Relaxed surfaces of WN (P-6m2)

Miller indices refer to the conventional cell with roughly a = 2.8 Å, c = 2.9 Å. A slab's termination, or an adsorbate's site, needn't be the most stable one. Unless it was free, the lattice is the bulk crystal's, which may come from another functional.

A (0001) slab (10 N and 10 W atoms), relaxed in PBEsol:
20
Lattice="2.8426 0 0 0 4.9235 0 0 0 29.1133" pbc="T T F"
N 1.421 4.061 7.662
W 1.421 2.49 8.835
W 0 4.903 8.801
N 0 1.635 10.228
N 1.421 4.098 10.248
W 0 0 11.685
W 1.421 2.469 11.659
N 1.421 4.1 13.035
N 0 1.654 13.087
W 1.421 2.481 14.528
W 0 0.019 14.585
N 1.421 4.115 16.026
N 0 1.638 16.078
W 1.421 2.462 17.429
W 0 0.007 17.454
N 0 1.636 18.866
N 1.421 4.097 18.885
W 0 0.028 20.278
W 1.421 2.442 20.312
N 0 1.599 21.452

A (0001) slab (5 N and 5 W atoms), relaxed in PBEsol with the first 4 atoms held:
10
Lattice="2.8426 0 0 -1.4213 2.4617 0 0 0 27.676" pbc="T T F"
N 0 1.641 11.682
W 0 0 13.119
N 0 1.641 14.557
W 0 0 15.994
W 0 0 7.441
N 0 1.641 8.826
W 0 0 10.252
N 0 1.641 17.381
W 0 0 18.888
N 0 1.641 20.011

A (10-12) slab (13 N and 13 W atoms), relaxed in PBEsol with the first 12 atoms held:
26
Lattice="2.8426 0 0 0 5.7012 0 0 0 30.4624" pbc="T T F"
W 1.421 0.773 11.921
N 1.421 2.915 12.335
W 0 4.348 13.162
N 0 0.789 13.576
W 1.421 2.222 14.404
N 1.421 4.364 14.817
W 0 0.097 15.645
N 0 2.239 16.059
W 1.421 3.672 16.886
N 1.421 0.113 17.3
W 0 1.546 18.127
N 0 3.688 18.541
N 1.421 0.365 7.635
W 0 1.551 8.322
N 0 3.644 8.771
W 1.421 5.043 9.375
N 1.421 1.539 9.917
W 0 2.959 10.72
N 0 5.058 11.064
W 1.421 5.127 19.353
N 1.421 1.564 19.768
W 0 2.959 20.623
N 0 5.185 21.021
W 1.421 0.847 21.843
N 1.421 2.878 22.242
W 0 4.429 22.884

A (10-10) slab (6 N and 6 W atoms), relaxed in PBEsol with the first 4 atoms held:
12
Lattice="2.8426 0 0 0 2.8747 0 0 0 27.8692" pbc="T T F"
W 0 0 12.293
N 1.421 1.437 13.114
W 1.421 0 14.755
N 0 1.437 15.576
W 0 0 7.455
N 1.421 1.437 8.086
W 1.421 0 9.78
N 0 1.437 10.635
W 0 0 17.238
N 1.421 1.437 18.013
W 1.421 0 19.665
N 0 1.437 20.367

A (10-11) slab (8 N and 8 W atoms), relaxed in PBEsol with the first 6 atoms held:
16
Lattice="2.8426 0 0 1.4213 3.7847 0 0 0 28.1403" pbc="T T F"
W 1.421 2.766 11.421
N 2.843 3.324 12.979
W 2.843 1.164 13.291
N 1.421 1.722 14.849
W 2.843 3.348 15.161
N 2.843 0.121 16.719
N 1.421 0.695 7.486
W 2.843 2.205 7.751
N 1.421 2.793 9.251
W 1.421 0.633 9.537
N 2.843 1.134 11.101
W 1.421 1.735 17.007
N 2.843 2.295 18.566
W 2.843 0.11 18.896
N 1.421 0.581 20.503
W 2.843 2.254 20.627
